Relaxed structures from a DFT study of F on O's site in amorphous In-Ga-Zn oxide (In:Ga:Zn = 1:2:1)

They can include metastable forms and reference structures, such as a clean host or a free molecule. Learned potentials proposed many of the starting structures, and made any amorphous part.

A periodic cell (FGa36In18O98Zn18, charge +1), relaxed in r2SCAN:
171
Lattice="13.0268 0 0 0 13.0268 0 0 0 13.0268" pbc="T T T"
O 12.858 3.729 0.067
Ga 3.44 8.229 0.101
O 8.514 12.907 0.141
Ga 1.471 2.891 0.301
Ga 10.443 8.074 0.339
O 8.141 5.431 0.506
O 7.043 2.547 0.592
O 4.972 9.06 0.602
Ga 8.634 1.572 0.7
O 12.387 8.479 0.713
O 10.219 9.933 0.701
Ga 11.999 10.348 0.817
Ga 11.315 3.132 0.927
Ga 1.556 5.993 1.095
Zn 8.803 11.238 1.067
O 0.344 11.627 1.053
Ga 0.062 0.448 1.288
O 1.685 1.387 1.343
O 2.329 4.312 1.255
O 4.291 2.385 1.423
O 3.044 7.024 1.577
O 7.429 9.932 1.71
O 11.698 1.569 1.809
Ga 9.19 5.554 1.971
O 9.724 7.343 1.963
O 10.669 4.454 2.11
Ga 3.86 4.061 2.245
O 5.622 4.554 2.279
In 3.408 0.581 2.425
O 0.38 6.199 2.437
Zn 5.714 9.027 2.387
O 8.528 1.675 2.563
In 6.426 2.353 2.603
Ga 8.456 8.606 2.566
O 6.959 7.541 2.71
Zn 12.741 8.119 2.672
O 12.032 10.139 2.838
O 5.499 0.423 2.938
O 3.029 11.639 2.887
O 9.593 11.854 2.853
In 0.975 11.05 3.036
Ga 6.454 5.89 3.226
Ga 2.746 7.802 3.241
O 1.387 8.992 3.198
O 0.325 0.076 3.462
O 8.164 5.143 3.549
In 11.997 5.183 3.547
O 4.255 8.752 3.547
Ga 9.171 0.386 3.703
Zn 11.991 1.504 3.718
Ga 10.55 10.625 3.816
O 3.277 4.01 4.021
O 12.684 3.319 4.106
O 9.445 9.128 4.053
O 2.861 1.391 4.278
Zn 1.609 3.058 4.317
O 11.992 7.131 4.363
Ga 6.039 12.556 4.44
In 3.51 10.347 4.591
O 6.147 2.789 4.651
O 5.496 6.21 4.719
O 7.744 0.152 4.849
O 10.632 0.698 4.778
O 2.312 6.855 4.796
O 5.566 10.856 4.816
Zn 4.321 2.406 5.126
Zn 3.7 5.524 5.143
F 10.31 5.067 5.246
Zn 10.474 7.871 5.218
O 1.617 11.104 5.159
Ga 8.475 4.557 5.299
In 1.416 0.19 5.352
Ga 0.57 6.977 5.507
O 11.12 10.962 5.56
O 8.662 2.808 5.674
Ga 7.149 1.685 5.828
O 5.493 0.494 5.983
O 1.008 2.237 6.033
Zn 12.409 3.444 6.131
O 0.355 5.266 6.136
Ga 6.086 6.44 6.438
O 3.742 9.193 6.421
Ga 11.191 12.995 6.404
O 0.176 8.434 6.471
In 6.021 9.901 6.633
In 0.187 10.468 6.637
O 7.568 5.371 6.699
O 9.605 8.228 6.842
O 12.962 12.586 6.815
O 4.394 5.771 7.012
O 11.278 1.769 7.138
O 3.991 2.446 7.08
O 7.819 10.878 7.081
O 2.628 0.228 7.244
Zn 3.255 7.388 7.223
In 9.884 10.26 7.177
Ga 4.426 0.582 7.443
Zn 9.437 2.356 7.397
O 6.315 7.997 7.362
Ga 2.128 2.238 7.491
O 7.671 1.229 7.634
O 9.997 12.342 7.694
Ga 8.163 12.491 7.936
O 12.298 3.939 8.088
Ga 0.766 5.144 8.061
O 1.606 6.811 8.103
Ga 3.367 9.907 8.147
O 4.918 10.928 8.138
O 2.197 3.934 8.184
O 11.817 9.903 8.203
O 1.704 10.593 8.232
Zn 4.282 4.22 8.272
Zn 12.968 8.085 8.467
O 11.511 6.76 8.563
Ga 9.933 7.664 8.57
Ga 12.296 2.165 8.66
O 9.268 3.703 8.719
O 1.01 1.645 8.927
O 6.008 3.484 8.907
Zn 10.796 4.995 8.857
In 1.42 12.557 8.901
In 7.504 4.936 8.979
O 3.711 8.304 9.051
O 4.883 0.459 9.183
Zn 5.652 7.94 9.296
O 8.871 6.494 9.473
O 9.675 9.326 9.552
O 7.56 12.226 9.648
Zn 6.029 11.041 9.7
In 6.506 1.676 9.76
O 3.572 5.093 9.986
O 6.178 6.254 10.031
O 12.762 12.225 10.008
O 0.773 5.143 10.09
In 11.464 10.565 10.132
O 11.319 1.838 10.154
Zn 2.136 3.753 10.248
In 2.269 6.925 10.197
O 0.545 8.148 10.372
O 6.585 9.226 10.439
In 9.606 2.909 10.771
O 10.779 4.646 10.798
O 2.428 12.487 10.801
O 8.208 1.382 10.878
Ga 8.398 9.225 10.881
Ga 4.17 12.96 10.911
O 10.336 12.174 11.023
Ga 11.754 0.334 11.082
O 7.948 4.292 11.144
Ga 4.855 5.682 11.129
Ga 8.532 12.542 11.295
O 5.182 11.536 11.405
O 5.094 1.412 11.557
In 9.208 6.01 11.567
In 12.495 5.417 11.686
O 3.81 7.089 11.727
O 2.615 2.856 11.893
O 12.565 10.289 11.921
O 8.106 10.747 11.934
Zn 0.967 11.794 11.938
O 8.92 8.013 12.135
Ga 0.537 8.569 12.181
O 12.932 0.559 12.432
O 5.265 4.358 12.379
O 1.049 6.583 12.484
In 6.21 10.152 12.529
Ga 4.367 2.713 12.56
O 10.97 6.454 12.652
O 2.087 9.342 12.736
Ga 7.079 4.158 12.78
O 9.907 2.633 12.906

A periodic cell (FGa36In18O98Zn18, charge +1), relaxed in HSE06:
171
Lattice="13.0268 0 0 0 13.0268 0 0 0 13.0268" pbc="T T T"
O 12.857 3.729 0.077
Ga 3.444 8.23 0.095
O 8.525 12.901 0.129
Ga 1.477 2.909 0.326
Ga 10.433 8.081 0.333
O 8.157 5.412 0.507
O 7.045 2.544 0.599
O 4.978 9.068 0.579
Ga 8.63 1.558 0.698
O 12.389 8.485 0.705
O 10.23 9.938 0.672
Ga 12.005 10.346 0.81
Ga 11.311 3.13 0.923
Ga 1.565 6.004 1.097
Zn 8.791 11.22 1.068
O 0.325 11.635 1.071
Ga 0.058 0.451 1.263
O 1.679 1.387 1.338
O 2.33 4.322 1.283
O 4.281 2.378 1.42
O 3.04 7.045 1.575
O 7.444 9.921 1.75
O 11.715 1.577 1.806
Ga 9.185 5.553 1.979
O 9.719 7.339 1.952
O 10.676 4.464 2.102
Ga 3.863 4.044 2.259
O 5.618 4.542 2.28
In 3.39 0.577 2.434
O 0.372 6.212 2.418
Zn 5.719 9.018 2.367
O 8.517 1.641 2.557
In 6.426 2.326 2.598
Ga 8.45 8.586 2.581
O 6.954 7.52 2.7
Zn 12.748 8.131 2.672
O 12.029 10.136 2.834
O 5.479 0.419 2.936
O 3.01 11.649 2.895
O 9.586 11.829 2.866
In 0.962 11.065 3.045
Ga 6.449 5.876 3.223
Ga 2.741 7.826 3.233
O 1.387 9.015 3.193
O 0.335 0.084 3.488
In 12.014 5.188 3.517
O 4.247 8.777 3.53
O 8.161 5.143 3.553
Ga 9.167 0.361 3.703
Zn 11.996 1.505 3.716
Ga 10.548 10.598 3.816
O 3.283 4.001 4.03
O 12.682 3.34 4.113
O 9.458 9.092 4.058
O 2.859 1.384 4.282
Zn 1.611 3.046 4.323
O 12.008 7.105 4.379
Ga 6.021 12.566 4.444
O 6.152 2.767 4.63
In 3.501 10.35 4.591
O 5.5 6.205 4.715
O 7.73 0.149 4.837
O 10.628 0.692 4.77
O 2.298 6.853 4.765
O 5.539 10.879 4.841
Zn 4.324 2.403 5.126
Zn 3.694 5.542 5.129
Zn 10.466 7.832 5.23
O 1.618 11.105 5.163
Ga 8.465 4.57 5.307
F 10.277 5.12 5.259
In 1.419 0.184 5.36
Ga 0.575 6.972 5.519
O 11.124 10.939 5.552
O 8.649 2.826 5.685
Ga 7.157 1.681 5.818
O 5.488 0.512 5.983
O 1.01 2.234 6.035
Zn 12.432 3.467 6.14
O 0.381 5.271 6.171
Ga 6.077 6.444 6.433
O 3.731 9.197 6.416
Ga 11.194 13.002 6.397
O 0.21 8.434 6.485
In 6.024 9.914 6.629
In 0.189 10.462 6.64
O 7.552 5.377 6.704
O 12.957 12.575 6.797
O 9.625 8.231 6.867
O 4.389 5.777 7.001
O 11.269 1.769 7.138
O 3.979 2.457 7.079
O 7.828 10.871 7.074
Zn 3.262 7.395 7.244
In 9.895 10.258 7.158
O 2.631 0.239 7.251
O 6.298 8.009 7.337
Ga 4.425 0.608 7.441
Zn 9.426 2.361 7.404
Ga 2.116 2.233 7.497
O 7.678 1.215 7.62
O 9.999 12.331 7.667
Ga 8.174 12.483 7.929
O 12.3 3.938 8.102
Ga 0.779 5.136 8.088
O 1.619 6.8 8.127
Ga 3.37 9.911 8.136
O 4.926 10.914 8.133
O 2.193 3.911 8.223
O 11.812 9.906 8.205
O 1.713 10.609 8.219
Zn 4.281 4.23 8.271
Zn 12.975 8.074 8.475
O 11.511 6.765 8.587
Ga 9.942 7.673 8.595
Ga 12.28 2.163 8.656
O 9.267 3.702 8.736
O 0.983 1.621 8.905
O 6.02 3.492 8.908
Zn 10.804 4.995 8.888
In 1.413 12.555 8.893
In 7.514 4.938 8.987
O 3.715 8.318 9.053
O 4.913 0.46 9.169
Zn 5.66 7.946 9.284
O 8.888 6.481 9.481
O 9.691 9.313 9.595
O 7.594 12.2 9.641
Zn 6.042 11.055 9.685
In 6.503 1.697 9.762
O 3.578 5.107 9.988
O 6.177 6.252 10.016
O 12.762 12.216 10.001
O 11.302 1.828 10.148
O 0.77 5.151 10.109
In 11.466 10.56 10.131
In 2.279 6.935 10.201
Zn 2.145 3.777 10.275
O 0.572 8.153 10.379
O 6.59 9.231 10.435
In 9.6 2.906 10.778
O 10.782 4.63 10.828
O 2.431 12.504 10.777
O 8.2 1.379 10.86
Ga 8.398 9.224 10.904
Ga 4.169 12.975 10.886
O 10.334 12.163 11.009
Ga 11.746 0.324 11.063
Ga 4.864 5.687 11.125
O 7.956 4.295 11.152
Ga 8.535 12.534 11.29
O 5.174 11.553 11.381
O 5.074 1.433 11.533
In 9.213 6.009 11.57
In 12.497 5.418 11.697
O 3.814 7.086 11.727
O 2.615 2.878 11.919
O 12.573 10.289 11.912
O 8.076 10.744 11.948
Zn 0.959 11.801 11.91
O 8.896 7.999 12.147
Ga 0.543 8.57 12.183
O 12.918 0.536 12.416
O 5.276 4.358 12.37
O 1.046 6.578 12.491
In 6.174 10.153 12.478
Ga 4.368 2.72 12.565
O 10.979 6.494 12.604
O 2.095 9.336 12.728
Ga 7.084 4.154 12.784
O 9.904 2.617 12.911

A periodic cell (FGa36In18O98Zn18, charge -1), relaxed in r2SCAN:
171
Lattice="13.0268 0 0 0 13.0268 0 0 0 13.0268" pbc="T T T"
O 12.873 3.705 0.058
Ga 3.411 8.273 0.113
O 8.501 12.87 0.156
Ga 1.493 2.903 0.341
Ga 10.385 8.141 0.282
O 8.217 5.393 0.439
O 7.065 2.544 0.603
O 4.93 9.126 0.613
Ga 8.645 1.54 0.695
O 10.205 9.981 0.659
O 12.37 8.485 0.768
Ga 11.993 10.34 0.848
Ga 11.341 3.07 0.92
Ga 1.594 6.026 1.113
Zn 8.772 11.232 1.129
O 0.347 11.6 1.074
O 2.372 4.344 1.24
Ga 0.077 0.426 1.296
O 1.703 1.368 1.335
O 4.289 2.374 1.411
O 3.059 7.078 1.598
O 7.419 9.877 1.686
O 11.632 1.463 1.768
O 9.719 7.315 1.863
O 10.746 4.511 1.965
Ga 9.184 5.51 1.972
Ga 3.897 4.056 2.231
O 5.645 4.553 2.246
In 3.456 0.578 2.425
O 0.427 6.26 2.446
Zn 5.699 8.96 2.377
Ga 8.434 8.534 2.543
O 8.571 1.639 2.555
In 6.511 2.411 2.635
O 6.938 7.474 2.685
Zn 12.657 8.109 2.757
O 11.986 10.131 2.858
O 3.029 11.641 2.86
O 5.547 0.469 2.969
O 9.504 11.766 2.958
In 0.958 11.042 3.054
O 1.343 8.996 3.214
Ga 6.5 5.817 3.285
Ga 2.716 7.826 3.279
O 0.331 0.066 3.447
O 8.16 4.976 3.441
In 12.096 5.099 3.472
O 13 3.249 3.562
O 4.24 8.78 3.56
Ga 9.215 0.373 3.721
Zn 12.04 1.574 3.688
Ga 10.488 10.486 3.862
O 3.354 3.995 4.011
O 9.393 8.985 4.064
Zn 1.7 3.009 4.213
O 2.902 1.35 4.296
O 11.917 7.023 4.409
Ga 6.089 12.661 4.513
O 6.136 2.833 4.64
In 3.536 10.408 4.581
O 5.497 6.211 4.736
O 10.688 0.749 4.761
O 2.283 6.856 4.815
O 5.577 10.95 4.837
O 7.792 0.297 4.904
Zn 4.347 2.399 5.133
F 10.961 4.16 5.058
Zn 3.683 5.528 5.132
Zn 9.951 7.277 5.217
O 1.624 11.122 5.155
In 1.393 0.204 5.337
Ga 8.756 4.994 5.429
Ga 0.477 6.945 5.497
O 11.122 10.963 5.545
Ga 7.237 1.898 5.836
O 8.637 3.132 5.752
O 5.519 0.581 6.03
O 0.963 2.287 5.974
Zn 12.41 3.487 6.173
O 0.42 5.24 6.193
O 3.731 9.233 6.403
Ga 11.192 13.015 6.398
Ga 6.016 6.442 6.49
O 0.354 8.428 6.505
In 6.016 9.935 6.628
In 0.175 10.453 6.618
O 12.958 12.58 6.798
O 7.396 5.337 6.878
O 9.577 8.239 6.894
O 4.298 5.805 7.017
O 7.815 10.922 7.044
O 3.943 2.492 7.066
In 9.885 10.241 7.123
O 2.607 0.264 7.224
O 11.271 1.757 7.176
Zn 3.141 7.435 7.152
Zn 9.485 2.498 7.345
Ga 4.402 0.641 7.443
O 6.263 8.037 7.357
Ga 2.075 2.262 7.461
O 7.724 1.306 7.624
O 10.002 12.322 7.665
Ga 8.174 12.546 7.88
Ga 0.761 5.145 8.114
Ga 3.366 9.926 8.138
O 4.911 10.953 8.138
O 12.287 3.945 8.163
O 1.605 6.798 8.168
O 11.816 9.88 8.192
O 1.703 10.614 8.215
O 2.176 3.913 8.251
Zn 4.258 4.242 8.279
Zn 12.98 8.082 8.478
O 11.522 6.754 8.578
Ga 9.943 7.67 8.588
Ga 12.268 2.166 8.695
O 9.286 3.718 8.782
O 0.979 1.624 8.896
In 1.405 12.56 8.889
O 5.945 3.473 8.986
In 7.469 4.931 8.99
Zn 10.792 5.012 8.951
O 3.691 8.328 9.042
O 4.845 0.486 9.184
Zn 5.623 7.943 9.279
O 8.879 6.496 9.491
O 9.7 9.302 9.623
O 7.543 12.292 9.602
Zn 6.046 11.061 9.684
In 6.514 1.656 9.756
O 3.57 5.128 10.011
O 12.748 12.204 9.994
O 0.774 5.152 10.135
O 6.18 6.286 10.073
In 11.457 10.54 10.131
O 11.32 1.829 10.201
In 2.282 6.963 10.214
Zn 2.148 3.778 10.291
O 0.566 8.183 10.385
O 6.564 9.241 10.405
In 9.589 2.896 10.791
O 2.418 12.468 10.793
O 8.184 1.374 10.934
O 10.761 4.625 10.911
Ga 8.369 9.199 10.885
Ga 4.158 12.952 10.905
O 10.323 12.169 11.008
Ga 11.757 0.305 11.094
O 7.926 4.277 11.122
Ga 4.856 5.7 11.156
Ga 8.524 12.534 11.291
O 5.18 11.532 11.391
O 5.094 1.384 11.577
In 9.176 6.05 11.556
In 12.493 5.436 11.708
O 3.813 7.115 11.759
O 2.62 2.85 11.909
O 12.54 10.28 11.934
O 8.081 10.756 11.889
Zn 0.975 11.737 11.943
O 11.039 6.835 12.212
O 8.717 8.019 12.225
Ga 0.481 8.549 12.208
O 12.952 0.499 12.431
O 5.267 4.353 12.387
O 1.049 6.594 12.508
In 6.213 10.14 12.519
Ga 4.375 2.701 12.559
O 2.044 9.36 12.725
Ga 7.089 4.144 12.767
O 9.922 2.578 12.9

A periodic cell (FGa36In18O98Zn18, charge -1), relaxed in HSE06:
171
Lattice="13.0268 0 0 0 13.0268 0 0 0 13.0268" pbc="T T T"
O 12.873 3.706 0.067
Ga 3.412 8.268 0.103
O 8.515 12.871 0.138
Ga 10.386 8.13 0.293
Ga 1.497 2.919 0.359
O 8.222 5.385 0.436
O 7.066 2.545 0.604
O 4.935 9.123 0.586
O 10.215 9.975 0.643
Ga 8.641 1.535 0.687
O 12.373 8.489 0.752
Ga 11.996 10.337 0.84
Ga 11.331 3.08 0.914
Ga 1.586 6.03 1.118
Zn 8.771 11.219 1.116
O 0.327 11.61 1.088
Ga 0.075 0.43 1.262
O 1.694 1.373 1.336
O 2.366 4.35 1.27
O 4.276 2.369 1.411
O 3.04 7.095 1.591
O 7.423 9.873 1.699
O 11.663 1.484 1.76
O 9.705 7.317 1.872
O 10.735 4.501 1.98
Ga 9.18 5.513 1.97
Ga 3.894 4.041 2.248
O 5.635 4.542 2.252
In 3.437 0.575 2.437
O 0.392 6.252 2.423
Zn 5.694 8.958 2.356
O 8.556 1.612 2.543
In 6.505 2.385 2.624
Ga 8.42 8.528 2.556
O 6.924 7.469 2.682
Zn 12.662 8.111 2.754
O 11.983 10.127 2.849
O 3.011 11.65 2.871
O 5.526 0.461 2.961
O 9.507 11.757 2.952
In 0.944 11.056 3.061
O 1.337 9.017 3.2
Ga 6.496 5.81 3.277
Ga 2.706 7.851 3.264
O 8.156 4.987 3.432
O 0.343 0.069 3.475
In 12.077 5.109 3.472
O 4.226 8.805 3.541
Ga 9.206 0.354 3.715
Zn 12.043 1.555 3.682
O 12.965 3.268 3.672
Ga 10.488 10.478 3.854
O 3.354 3.989 4.024
O 9.388 8.985 4.064
Zn 1.698 3.004 4.238
O 2.898 1.345 4.3
O 11.934 7.016 4.419
Ga 6.068 12.666 4.51
O 6.139 2.803 4.617
In 3.527 10.409 4.586
O 5.506 6.202 4.735
O 10.675 0.734 4.753
O 2.27 6.855 4.772
O 7.775 0.289 4.884
O 5.552 10.963 4.858
Zn 4.348 2.398 5.137
F 10.952 4.226 5.107
Zn 3.678 5.553 5.118
Zn 9.936 7.287 5.232
O 1.625 11.12 5.159
In 1.401 0.196 5.35
Ga 8.742 4.999 5.433
Ga 0.488 6.948 5.501
O 11.125 10.943 5.535
Ga 7.243 1.887 5.822
O 8.619 3.139 5.755
O 5.511 0.588 6.025
O 0.976 2.271 5.994
Zn 12.443 3.513 6.146
O 0.46 5.253 6.212
O 3.723 9.237 6.403
Ga 11.195 13.018 6.391
Ga 6.015 6.444 6.486
O 0.369 8.429 6.514
In 6.022 9.946 6.628
In 0.181 10.448 6.626
O 12.955 12.567 6.784
O 7.388 5.349 6.897
O 9.573 8.252 6.919
O 4.298 5.81 7.007
O 7.82 10.92 7.035
O 3.942 2.494 7.072
In 9.894 10.243 7.105
O 2.619 0.267 7.238
O 11.26 1.751 7.171
Zn 3.161 7.438 7.192
Zn 9.476 2.502 7.344
O 6.244 8.048 7.339
Ga 4.41 0.657 7.445
Ga 2.078 2.252 7.476
O 7.727 1.29 7.607
O 10.004 12.31 7.642
Ga 8.184 12.539 7.878
Ga 0.781 5.134 8.124
Ga 3.372 9.929 8.132
O 4.924 10.934 8.143
O 12.299 3.944 8.15
O 1.613 6.792 8.188
O 11.813 9.886 8.194
O 1.714 10.627 8.208
O 2.182 3.893 8.279
Zn 4.26 4.251 8.28
Zn 12.977 8.069 8.479
O 11.509 6.763 8.588
Ga 9.937 7.679 8.609
Ga 12.261 2.167 8.675
O 9.286 3.721 8.786
O 0.961 1.606 8.883
In 1.404 12.559 8.883
O 5.958 3.486 8.99
In 7.48 4.941 8.995
Zn 10.807 5.008 8.951
O 3.692 8.338 9.048
O 4.888 0.48 9.173
Zn 5.634 7.951 9.276
O 8.884 6.495 9.509
O 7.582 12.26 9.599
O 9.714 9.296 9.658
Zn 6.063 11.067 9.682
In 6.514 1.684 9.76
O 3.57 5.135 10.014
O 12.755 12.194 9.988
O 0.769 5.151 10.145
O 6.173 6.283 10.061
In 11.459 10.541 10.128
O 11.315 1.825 10.184
In 2.282 6.965 10.22
Zn 2.151 3.794 10.312
O 0.572 8.172 10.393
O 6.575 9.242 10.418
In 9.593 2.897 10.784
O 2.43 12.482 10.77
O 8.186 1.373 10.902
O 10.772 4.615 10.908
Ga 8.378 9.202 10.908
Ga 4.167 12.964 10.885
O 10.33 12.166 10.994
Ga 11.757 0.304 11.068
O 7.937 4.275 11.127
Ga 4.859 5.702 11.152
Ga 8.533 12.53 11.28
O 5.182 11.549 11.383
O 5.077 1.406 11.556
In 9.19 6.037 11.562
In 12.496 5.43 11.715
O 3.809 7.108 11.755
O 2.62 2.87 11.933
O 12.547 10.282 11.923
O 8.065 10.755 11.905
Zn 0.969 11.744 11.909
O 8.746 8.005 12.218
Ga 0.491 8.551 12.207
O 11.031 6.769 12.286
O 12.947 0.483 12.409
O 5.276 4.354 12.379
O 1.046 6.586 12.512
In 6.191 10.146 12.49
Ga 4.375 2.709 12.566
O 2.053 9.356 12.71
Ga 7.094 4.144 12.765
O 9.92 2.572 12.897

A periodic cell (Ga36In18O99Zn18), relaxed in r2SCAN:
171
Lattice="13.0268 0 0 0 13.0268 0 0 0 13.0268" pbc="T T T"
O 12.837 3.706 0.061
Ga 3.428 8.168 0.147
O 8.524 12.871 0.165
Ga 1.446 2.87 0.309
Ga 10.406 8.076 0.351
O 8.147 5.397 0.478
O 7.048 2.525 0.62
O 4.97 9.011 0.621
Ga 8.636 1.537 0.722
O 10.213 9.929 0.682
O 12.384 8.468 0.757
Ga 11.996 10.331 0.838
Ga 11.299 3.131 0.946
Zn 8.774 11.198 1.103
O 0.336 11.621 1.069
Ga 1.486 5.962 1.166
Ga 0.037 0.44 1.326
O 1.666 1.368 1.35
O 2.282 4.285 1.281
O 4.264 2.365 1.428
O 3.011 6.975 1.622
O 11.681 1.572 1.84
O 7.439 9.881 1.76
Ga 9.134 5.505 1.993
O 9.704 7.295 1.955
O 10.656 4.465 2.083
Ga 3.813 4.033 2.259
O 5.563 4.532 2.27
In 3.401 0.58 2.437
Zn 5.733 9.005 2.404
O 0.286 6.149 2.479
O 8.53 1.621 2.581
In 6.443 2.373 2.634
Ga 8.448 8.545 2.613
O 6.947 7.485 2.739
Zn 12.752 8.114 2.718
O 12.024 10.141 2.845
O 3.017 11.64 2.887
O 9.552 11.763 2.918
O 5.494 0.438 2.96
In 0.96 11.052 3.055
Ga 6.409 5.838 3.242
O 1.415 9.004 3.203
Ga 2.76 7.795 3.272
O 0.296 0.084 3.474
O 8.06 4.987 3.475
O 4.267 8.757 3.555
Ga 9.171 0.328 3.721
In 11.834 5.26 3.663
Zn 11.969 1.543 3.752
Ga 10.535 10.515 3.856
O 3.242 3.994 4.038
O 12.632 3.363 4.146
O 9.444 9.012 4.107
O 2.831 1.389 4.284
Zn 1.557 3.079 4.324
O 12.089 7.283 4.435
Ga 6.035 12.577 4.468
In 3.501 10.351 4.59
O 6.116 2.782 4.666
O 5.457 6.195 4.728
O 10.624 0.681 4.791
O 2.325 6.849 4.815
O 5.555 10.874 4.822
O 7.741 0.171 4.878
Zn 4.296 2.386 5.135
O 10.226 5.49 5.106
Zn 3.676 5.494 5.174
Zn 10.29 7.497 5.246
O 1.612 11.117 5.168
Ga 8.6 4.656 5.289
In 1.393 0.196 5.363
Ga 0.579 7.007 5.533
O 11.141 10.94 5.567
O 8.668 2.875 5.681
Ga 7.169 1.732 5.833
O 5.491 0.505 6.008
O 0.99 2.244 6.049
Zn 12.418 3.5 6.151
O 0.379 5.299 6.201
Ga 6.067 6.42 6.443
O 3.746 9.203 6.425
Ga 11.185 12.977 6.415
O 0.48 8.451 6.602
In 6.008 9.896 6.627
O 7.543 5.358 6.704
In 0.188 10.459 6.66
O 12.956 12.577 6.834
O 9.602 8.197 6.9
O 4.374 5.77 7.034
O 3.977 2.445 7.088
In 9.886 10.215 7.136
O 7.816 10.862 7.074
O 11.265 1.744 7.153
Zn 3.217 7.402 7.223
O 2.615 0.233 7.258
O 6.3 7.991 7.35
Zn 9.444 2.377 7.382
Ga 4.415 0.58 7.455
Ga 2.114 2.227 7.504
O 7.69 1.226 7.633
O 9.998 12.294 7.692
Ga 8.169 12.478 7.924
O 12.286 3.927 8.11
Ga 0.767 5.133 8.109
O 4.915 10.945 8.13
O 2.19 3.907 8.224
O 1.659 6.757 8.197
Ga 3.367 9.912 8.154
O 11.812 9.865 8.21
Zn 4.274 4.212 8.284
O 1.712 10.614 8.264
Zn 13.022 8.069 8.513
O 11.549 6.753 8.617
Ga 9.969 7.661 8.614
Ga 12.275 2.148 8.667
O 9.275 3.691 8.736
O 0.989 1.632 8.94
O 6.008 3.469 8.908
In 7.511 4.925 8.949
Zn 10.794 4.994 8.899
In 1.41 12.56 8.927
O 3.717 8.318 9.065
O 4.866 0.466 9.198
Zn 5.648 7.923 9.278
O 8.897 6.465 9.483
O 9.698 9.293 9.631
O 7.558 12.222 9.642
Zn 6.032 11.036 9.685
In 6.51 1.664 9.762
O 3.584 5.063 10.015
O 6.187 6.241 10.023
O 12.75 12.209 10.033
O 0.771 5.108 10.129
In 11.465 10.536 10.146
O 11.296 1.809 10.159
In 2.293 6.907 10.244
Zn 2.139 3.729 10.272
O 0.574 8.132 10.417
O 6.579 9.214 10.422
In 9.593 2.887 10.785
O 10.768 4.614 10.842
O 2.409 12.503 10.835
O 8.19 1.359 10.91
Ga 8.386 9.202 10.918
Ga 4.159 12.953 10.921
O 10.317 12.144 11.03
Ga 11.725 0.313 11.1
O 7.933 4.262 11.129
Ga 4.879 5.656 11.134
Ga 8.517 12.516 11.313
O 5.154 11.507 11.384
O 5.095 1.389 11.579
In 9.183 6.004 11.573
In 12.491 5.408 11.7
O 3.837 7.059 11.756
O 2.606 2.828 11.912
O 12.57 10.269 11.941
O 8.057 10.733 11.952
Zn 0.94 11.801 11.962
O 8.812 7.989 12.201
Ga 0.53 8.539 12.228
O 5.27 4.325 12.38
O 12.889 0.546 12.46
O 1.044 6.556 12.533
O 10.984 6.57 12.514
In 6.158 10.098 12.493
Ga 4.357 2.691 12.575
Ga 7.083 4.117 12.771
O 2.093 9.295 12.776
O 9.903 2.592 12.917
